Relaxed structures: amorphous B37Si32Ca31 oxide

A learned potential made each cell by melting and quenching, and DFT then relaxed it at 0 K.

A cell of the glass, with its volume free (B14Ca12O59Si13), relaxed in r2SCAN+rVV10:
98
Lattice="10.7854 0 0 0 10.7854 0 0 0 10.7854" pbc="T T T"
O 9.318 4.584 0.394
Ca 7.499 3.286 0.582
O 2.778 8.432 0.737
O 8.997 10.345 0.76
B 7.7 10.555 0.859
O 0.762 3.283 1.088
B 10.127 9.504 1.208
O 4.413 3.384 1.412
Ca 8.551 6.572 1.541
O 0.46 10.506 1.531
Si 10.218 4.091 1.612
Ca 4.977 8.596 1.563
Ca 1.115 7.264 1.702
O 6.859 10.037 1.855
O 6.303 6.86 2.082
O 9.908 8.466 2.141
O 7.261 4.718 2.183
O 2.737 5.389 2.162
O 9.384 2.876 2.391
O 10.611 5.376 2.488
B 6.273 5.567 2.491
O 1.895 1.251 2.614
Si 3.859 4.37 2.582
B 0.979 0.149 2.733
O 7.883 1.224 3.073
O 5.189 5.012 3.271
B 8.923 2.056 3.381
Si 7.035 10.631 3.431
O 2.126 7.633 3.701
O 3.301 3.335 3.77
O 4.439 8.146 3.826
O 5.533 0.252 3.86
O 0.768 10.397 3.924
Si 2.459 1.915 3.99
B 3.4 7.334 4.054
Ca 1.485 5.414 4.164
O 7.711 9.538 4.366
O 9.449 2.027 4.646
Ca 10.006 8.919 4.693
O 3.382 0.865 4.755
O 8.429 5.616 4.826
O 10.548 6.733 4.848
B 9.818 5.647 4.906
O 1.267 2.465 4.954
O 3.497 6.183 4.953
B 4.795 0.491 5.114
O 10.473 4.423 5.196
Ca 2.568 9.53 5.193
Si 10.571 2.84 5.475
Ca 5.969 8.345 5.515
Ca 4.941 4.141 5.558
O 5.35 1.73 5.789
O 4.758 10.184 6.015
Si 7.82 5.816 6.317
O 6.234 5.893 6.254
B 3.619 6.395 6.373
O 0.806 9.341 6.439
O 7.785 1.048 6.752
O 3.844 7.655 6.792
O 8.467 7.157 6.95
Si 6.28 1.541 7.087
O 10.457 2.563 7.055
O 3.659 5.25 7.096
O 8.397 4.61 7.24
O 8.241 9.574 7.186
B 8.518 0.076 7.396
O 6.347 3.1 7.565
B 1.001 9.165 7.756
Si 7.956 8.228 8.067
O 9.531 0.415 8.245
O 6.375 8.128 8.188
Ca 4.343 9.329 8.238
O 5.786 0.602 8.343
Si 9.899 1.978 8.444
Si 7.552 3.876 8.397
O 10.77 8.402 8.391
O 2.063 9.656 8.491
Ca 5.251 6.124 8.576
O 8.574 2.743 9.016
O 6.875 4.74 9.533
O 8.741 8.192 9.519
O 0.273 1.992 9.569
O 1.412 4.428 9.582
B 10.119 8.517 9.557
B 2.474 5.243 9.875
Si 5.621 0.76 9.978
O 3.755 4.65 9.985
O 4.422 7.611 10.046
O 5.316 2.373 10.118
O 2.253 6.543 10.177
O 2.682 2.276 10.43
Si 1.21 3.024 10.367
O 4.487 10.548 10.447
B 3.19 7.556 10.555
Ca 2.032 10.418 10.588
O 7.078 0.637 10.715
Si 4.03 3.177 10.655
O 10.735 8.893 10.716

A cell of the glass, with its volume free (B16Ca13O63Si13), relaxed in r2SCAN+rVV10:
105
Lattice="10.9655 0 0 0 10.9655 0 0 0 10.9655" pbc="T T T"
Ca 8.832 0.516 0.109
O 7.81 6.13 0.124
B 1.222 0.902 0.432
O 8.563 9.231 0.418
Si 3.126 2.752 0.476
O 6.89 3.611 0.463
B 4.906 8.337 0.484
Si 8.137 4.564 0.664
O 1.917 3.782 0.849
O 2.398 6.386 0.823
O 5.577 9.526 0.79
O 5.02 7.269 1.265
O 2.68 9.126 1.608
Si 1.678 5.196 1.655
O 0.074 5.48 1.708
O 1.036 0.777 1.775
O 3.884 2.15 1.796
Ca 6.241 1.956 1.877
Ca 7.479 7.948 1.963
O 8.496 1.346 2.106
O 8.598 4.71 2.205
B 3.104 10.137 2.215
Si 9.841 5.64 2.826
O 3.637 0.044 2.953
B 8.259 0.377 3
Ca 3.388 7.145 2.964
O 9.278 7.133 3.007
B 3.616 1.59 3.111
O 2.377 5.176 3.104
Si 0.913 1.406 3.299
O 10.902 2.617 3.446
O 9.158 10.349 3.387
O 6.955 0.366 3.495
O 5.593 4.357 3.641
O 2.399 1.966 3.723
O 6.268 6.656 3.8
O 6.392 9.085 3.774
O 4.797 1.859 3.895
O 0.568 0.136 4.309
O 10.258 5.113 4.29
B 6.142 5.412 4.355
B 6.54 10.354 4.412
Si 5.263 3.128 4.716
Ca 1.333 4.102 4.781
Si 9.993 10.644 4.795
Ca 9.229 2.93 4.914
O 1.729 7.574 4.886
Si 6.397 7.908 4.939
Ca 9.853 7.172 5.325
O 6.68 2.921 5.492
O 4.851 7.83 5.527
O 9.126 0.756 5.582
O 6.436 5.304 5.672
O 6.395 10.447 5.704
O 4.108 3.657 5.761
O 10.261 9.382 5.776
O 7.68 7.901 5.864
B 2.223 7.119 6.016
O 0.059 3.03 6.281
B 6.906 4.1 6.384
Ca 1.582 9.918 6.351
O 8.313 4.239 6.622
O 2.067 5.832 6.561
B 4.331 8.128 6.769
O 2.957 7.984 6.889
O 2.828 0.58 6.986
Ca 8.081 9.903 7.016
O 9.915 5.915 7.333
Si 4.497 3.724 7.354
B 8.805 5.205 7.478
B 2.993 1.687 7.64
O 6.088 3.929 7.603
Si 0.403 2.466 7.698
O 5.075 8.524 7.787
O 0.007 0.895 7.924
B 2.553 5.683 7.886
O 4.277 2.24 7.976
O 1.999 2.621 8.009
O 3.756 4.992 8.043
O 8.04 5.315 8.672
O 1.286 9.657 8.695
O 10.637 3.335 8.916
O 1.996 6.19 8.982
Si 0.168 10.708 9.031
O 8.411 7.847 9.086
O 9.625 10.03 9.144
B 5.379 8.41 9.152
O 5.984 7.002 9.371
O 8.598 2.156 9.516
Ca 6.26 2.489 9.527
Ca 10.792 5.711 9.473
Si 7.518 6.578 9.516
O 6.212 9.58 9.474
B 9.488 3.123 9.686
Si 9.373 8.674 10.124
O 4.261 8.308 10.173
Ca 4.151 5.725 10.439
O 10.679 7.8 10.376
Ca 1.913 8.201 10.358
O 4.244 3.421 10.532
O 0.239 0.359 10.583
O 9.428 4.098 10.702
B 6.096 10.258 10.67
O 2.315 1.453 10.804
O 6.466 0.583 10.855

A cell of the glass, with its volume free (B14Ca12O59Si13), relaxed in r2SCAN+rVV10:
98
Lattice="10.8713 0 0 0 10.8713 0 0 0 10.8713" pbc="T T T"
O 8.826 4.632 0.232
O 0.376 3.905 0.335
Ca 4.01 6.583 0.316
Si 1.062 7.857 0.306
Ca 9.367 9.346 0.454
Ca 8.342 1.754 0.556
Ca 4.717 1.096 0.7
Si 1.693 4.699 0.685
O 10.507 0.445 0.767
O 1.552 6.351 0.82
O 6.309 2.697 1.009
Si 8.15 5.889 0.983
Si 5.959 4.235 1.081
O 7.717 10.518 1.428
O 4.482 4.551 1.629
O 0.599 8.6 1.706
O 5.489 9.795 1.753
O 7.026 5.174 1.917
O 9.036 6.896 1.867
O 2.192 4.305 2.145
O 3.629 7.94 2.2
B 6.76 10.138 2.249
Si 10.706 1.014 2.272
O 3.284 10.772 2.36
O 1.31 1.663 2.491
O 9.569 2.099 2.57
B 3.555 3.953 2.601
Si 4.137 9.378 2.639
O 3.745 2.498 2.746
Si 2.721 1.278 3.173
Si 0.36 9.07 3.301
O 10.717 10.59 3.3
Ca 2.006 6.471 3.372
Si 9.42 6.73 3.487
O 6.91 10.105 3.644
O 10.515 5.59 3.652
O 3.693 4.794 3.791
O 9.948 8.218 3.85
O 1.648 8.671 4.147
O 4.666 9.434 4.242
O 8.005 6.557 4.279
Ca 9.842 3.403 4.371
B 5.963 9.784 4.56
O 2.665 0.898 4.711
B 3.325 4.614 5.084
B 7.154 5.797 5.06
O 7.567 4.46 5.343
O 0.969 3.551 5.497
O 2.287 5.542 5.535
O 9.56 1.483 5.675
O 6.141 6.358 5.734
B 1.102 4.817 5.887
Ca 2.533 9.837 5.898
O 6.349 9.762 5.892
B 10.361 0.598 6.04
O 3.899 3.856 5.982
Ca 2.581 2.19 6.534
O 0.312 10.607 6.501
O 0.152 5.54 6.564
B 7.49 4.203 6.723
B 6.957 10.59 6.834
Ca 7.192 7.797 7.084
O 6.406 0.82 7.318
O 6.283 3.937 7.323
O 8.645 4.361 7.415
Ca 4.563 5.572 7.361
O 9.167 6.994 7.505
O 8.076 10.007 7.455
O 3.427 0.331 7.624
Si 9.794 5.527 7.613
O 1.963 8.544 7.727
Ca 10.66 8.638 7.927
B 5.757 3.251 8.417
O 1.783 2.892 8.506
B 4.242 10.673 8.535
O 6.333 6.503 8.624
O 4.41 3.466 8.669
B 8.517 10.592 8.705
B 6.418 1.029 8.799
O 4.268 9.297 8.81
Si 3.003 8.256 8.898
O 3.594 6.781 8.974
O 6.542 2.424 9.111
O 10.408 5.158 9.064
O 9.741 10.319 9.148
O 5.174 0.49 9.333
O 7.586 0.386 9.429
Si 2.998 3.116 9.519
O 9.675 2.556 9.716
Ca 0.633 1.235 9.753
B 6.597 6.143 9.855
Si 10.016 4.033 10.149
O 10.715 7.921 10.176
O 2.801 4.53 10.386
O 5.885 5.088 10.487
O 2.395 8.503 10.465
O 2.972 1.894 10.552
O 7.481 6.843 10.697

A cell of the glass, with its volume free (B16Ca13O63Si13), relaxed in r2SCAN+rVV10:
105
Lattice="10.9577 0 0 0 10.9577 0 0 0 10.9577" pbc="T T T"
O 3.513 4.647 0.099
Ca 7.395 5.135 0.303
O 7.785 7.417 0.407
O 2.448 2.224 0.537
O 2.34 9.798 0.741
O 8.125 3.086 0.8
B 9.232 7.611 0.802
O 9.787 6.211 0.942
O 4.592 8.265 1.101
Si 3.903 9.693 1.054
B 3.918 4.53 1.439
Ca 0.32 9.264 1.509
O 5.249 4.196 1.677
B 10.895 5.803 1.707
O 0.267 4.538 1.846
O 9.281 8.473 1.867
O 8.168 0.323 1.993
Ca 7.133 9.207 1.97
O 0.732 6.922 2.137
O 10.839 0.467 2.339
O 4.407 10.67 2.264
Ca 1.032 2.5 2.393
Si 8.13 3.231 2.395
O 3.033 4.784 2.42
B 5.459 3.083 2.538
O 8.101 4.878 2.657
O 4.354 2.353 2.795
Si 9.351 0.713 2.993
O 6.673 2.757 3
O 9.294 2.421 3.174
Si 3.929 0.863 3.313
B 1.079 7.254 3.447
O 2.386 0.932 3.64
O 7.419 7.317 3.655
O 0.75 8.467 3.923
Si 2.656 4.993 3.99
Si 8.181 5.86 3.958
O 1.785 6.325 4.209
O 6.31 9.261 4.382
O 9.372 0.043 4.451
O 1.855 3.676 4.522
Ca 0.759 10.669 4.524
O 4.866 0.555 4.607
O 9.613 5.955 4.633
B 7.212 8.216 4.713
O 4.066 5.138 4.786
O 7.142 5.14 5.025
Si 5.54 10.308 5.385
O 0.232 2.337 5.632
B 1.474 2.813 5.596
Ca 10.234 7.745 5.912
O 7.784 8.103 5.904
Ca 9.951 4.241 6.314
B 6.967 5.598 6.274
O 4.498 9.503 6.34
O 6.657 0.029 6.422
Si 4.325 5.273 6.373
Ca 9.305 0.82 6.514
O 2.388 2.566 6.618
O 0.116 10.292 6.603
O 5.718 6.095 6.663
O 8.133 2.799 6.841
O 4.662 3.828 7.029
O 1.47 8.094 6.996
O 3.054 5.914 7.07
O 7.997 5.624 7.185
O 0.348 5.817 7.213
O 4.552 1.251 7.437
Si 3.708 2.625 7.516
B 3.639 9.279 7.504
Si 1.683 6.606 7.662
Ca 6.273 8.18 7.691
Si 6.004 0.649 7.788
Si 0.866 9.477 7.774
O 2.55 10.098 7.792
B 7.472 2.878 7.979
O 10.312 8.477 8.199
O 4.068 8.305 8.295
B 7.965 5.15 8.5
O 6.892 1.726 8.59
O 10.198 3.576 8.571
O 7.229 4.003 8.765
O 5.895 10.327 8.752
O 9.433 0.533 8.951
B 10.738 0.523 9.135
O 3.395 2.757 9.11
O 8.111 8.328 9.135
B 0.255 3.037 9.186
O 0.595 10.344 9.235
O 0.569 1.678 9.337
O 1.836 6.698 9.261
B 9.51 8.381 9.291
O 8.608 5.755 9.467
Ca 10.792 5.741 9.725
O 6.171 7.036 9.694
O 1.203 3.893 9.826
Ca 2.494 0.385 9.961
B 7.348 7.579 10.069
Ca 3.877 7.125 10.178
B 5.76 10.309 10.156
Si 2.628 3.38 10.43
O 10.029 8.149 10.541
O 4.474 10.472 10.603
Ca 8.151 1.041 10.79
O 6.814 10.196 10.921

A cell of the glass, with its volume free (B14Ca12O59Si13), relaxed in r2SCAN+rVV10:
98
Lattice="10.822 0 0 0 10.822 0 0 0 10.822" pbc="T T T"
O 6.279 3.608 0.143
O 2.582 10.1 0.116
O 10.795 1.719 0.208
B 0.994 2.611 0.264
O 8.782 3.018 0.279
O 5.682 6.522 0.269
Si 7.27 6.814 0.439
B 9.374 1.73 0.612
Si 8.148 9.376 0.812
Si 7.658 3.869 1.037
O 8.022 5.489 1.001
O 4.188 8.21 1.011
B 4.661 6.916 1.199
O 1.269 3.472 1.319
Si 2.84 9.081 1.316
O 7.468 8.011 1.482
O 1.597 8.011 1.688
O 9.296 1.566 2.065
O 4.253 6.06 2.117
O 8.438 10.147 2.198
B 2.025 2.973 2.381
O 1.927 1.596 2.542
O 7.341 3.699 2.584
O 0.458 10.16 2.554
O 3.041 10 2.689
B 9.052 0.444 2.78
O 9.859 7.844 2.845
Si 0.451 8.514 2.823
Ca 5.08 4.044 2.895
Si 1.784 0.136 3.118
O 2.857 3.736 3.092
Ca 2.218 5.922 3.187
Ca 8.877 5.846 3.361
O 0.147 5.283 3.935
O 9.104 0.444 4.122
O 1.293 8.201 4.18
Ca 8.125 9.036 4.333
Ca 7.982 2.426 4.356
O 5.689 2.589 4.647
O 7.208 6.876 4.619
O 1.653 0.151 4.752
O 8.036 4.462 5.278
O 5.433 4.867 5.327
B 0.106 5.482 5.256
O 2.999 6.695 5.292
B 5.314 3.475 5.548
Si 2.179 8.028 5.539
B 2.784 10.664 5.523
Si 6.951 5.633 5.608
O 10.038 6.454 5.787
O 9.815 9.154 5.812
O 3.066 9.379 5.84
O 3.544 0.896 5.877
O 0.946 4.828 6.131
Ca 10.328 0.606 6.154
O 7.09 9.838 6.196
O 10.469 2.81 6.36
O 8.073 1.521 6.516
Si 10.313 7.867 6.577
O 4.619 3.145 6.736
O 1.118 7.938 6.792
Ca 3.071 5.071 6.852
B 0.537 3.677 6.961
Si 7.195 0.325 7.114
Si 4.349 1.557 7.098
O 7.034 5.966 7.187
Ca 8.62 3.61 7.37
O 5.653 0.753 7.505
O 1.827 3.115 7.452
Ca 7.106 8.217 7.743
O 9.473 7.825 8.005
O 0.864 0.71 8.272
O 10.659 4.277 8.25
O 4.213 6.209 8.325
O 3.463 1.4 8.461
Si 1.875 1.916 8.549
O 7.768 10.681 8.594
O 6.847 3.235 8.708
B 4.07 7.514 8.666
O 5.074 8.428 8.686
O 1.422 5.997 8.785
Ca 6.014 5.287 9.032
B 0.187 5.367 8.968
B 1.596 7.35 9.124
O 2.801 7.973 9.071
Si 9.695 7.524 9.635
O 0.533 8.077 9.594
O 10.088 5.925 9.836
O 7.896 7.118 9.796
Ca 4.648 10.334 9.775
B 6.582 2.671 9.877
B 7.541 0.308 9.977
O 1.881 2.595 10.044
O 6.497 1.337 10.171
Ca 0.379 10.382 10.171
O 8.812 0.584 10.669
O 6.952 9.945 10.692
O 9.436 8.787 10.758

A cell of the glass, with its volume free (B16Ca13O63Si13), relaxed in r2SCAN+rVV10:
105
Lattice="11.063 0 0 0 11.063 0 0 0 11.063" pbc="T T T"
O 10.37 11.058 0.03
Ca 2.5 4.97 0.298
B 11.038 1.152 0.379
Si 9.457 5.28 0.419
O 2.359 9.406 0.441
O 8.795 6.787 0.567
O 7.941 10.822 0.649
Si 3.283 10.653 0.742
Ca 8.167 2.717 0.96
O 4.847 10.207 1.113
O 4.645 3.368 1.294
Ca 0.294 9.19 1.265
O 10.571 1.892 1.425
B 7.937 9.748 1.463
O 2.723 0.6 1.85
O 4.112 5.939 1.755
O 9.088 9.086 1.795
O 9.482 4.601 1.875
O 6.805 9.156 1.937
Si 9.194 7.442 1.996
B 5.471 9.34 2.006
Si 4.867 4.655 2.287
O 2.124 2.829 2.395
O 6.506 4.77 2.408
O 10.704 7.212 2.431
O 1.554 5.129 2.54
B 10.08 1.708 2.741
B 2.54 1.576 2.782
O 4.818 8.589 2.945
O 8.832 2.045 2.997
Ca 2.664 7.141 3.013
B 1.778 3.952 3.125
O 8.201 6.869 3.132
O 1.54 9.091 3.189
Si 7.288 5.612 3.581
O 11.022 1.255 3.669
O 4.16 4.2 3.698
Ca 10.37 5.316 3.757
O 2.872 1.313 4.073
O 7.158 0.006 4.345
O 6.041 6.412 4.349
Si 5.241 7.853 4.396
O 1.359 3.877 4.484
B 1.371 9.213 4.494
O 8.066 4.702 4.619
Ca 7.699 2.131 4.92
B 4.429 3.65 4.92
B 10.835 1.241 5.061
O 3.829 7.593 5.054
O 0.393 8.53 5.21
O 8.887 9.05 5.169
O 6.182 8.825 5.322
Si 7.491 9.901 5.331
O 2.255 9.958 5.272
Si 2.427 0.509 5.413
O 5.621 3.296 5.396
O 9.694 1.337 5.72
B 2.003 3.765 5.69
O 0.941 1.054 5.837
O 3.361 3.586 5.837
Si 10.096 8.431 6.047
O 9.833 6.839 6.297
O 3.588 0.609 6.472
Ca 6.433 5.24 6.491
O 1.262 3.879 6.806
Ca 4.283 9.514 6.765
O 7.596 10.347 6.906
O 7.174 1.621 7.223
B 6.838 0.324 7.448
Ca 4.816 2.146 7.394
O 8.347 5.018 7.505
O 10.278 9.14 7.536
Ca 10.209 0.477 7.811
Si 9.353 6.196 7.754
O 5.704 0.008 8.155
Si 1.084 3.191 8.266
O 5.87 3.948 8.277
O 10.719 2.534 8.414
O 3.819 8.153 8.365
O 10.739 5.746 8.473
O 4.765 5.981 8.53
O 2.396 2.216 8.627
O 8.728 7.434 8.632
Ca 8.19 3.104 8.729
O 1.357 10.819 8.766
B 5.08 4.731 9.017
B 3.795 6.936 8.979
Si 9.659 8.703 9.088
O 1.314 4.365 9.399
Ca 1.851 8.669 9.394
Si 2.054 0.913 9.586
B 0.26 5.244 9.58
O 8.803 10.002 9.561
O 2.865 6.639 9.914
O 8.561 1.249 10.022
O 10.838 8.386 10.099
O 4.545 4.268 10.23
Ca 6.152 0.268 10.312
O 3.472 0.458 10.382
O 8.636 4.339 10.495
B 8.972 0.032 10.56
O 6.107 2.445 10.729
O 1.124 1.526 10.806
O 11.009 5.491 10.882
B 5.153 3.306 11.061
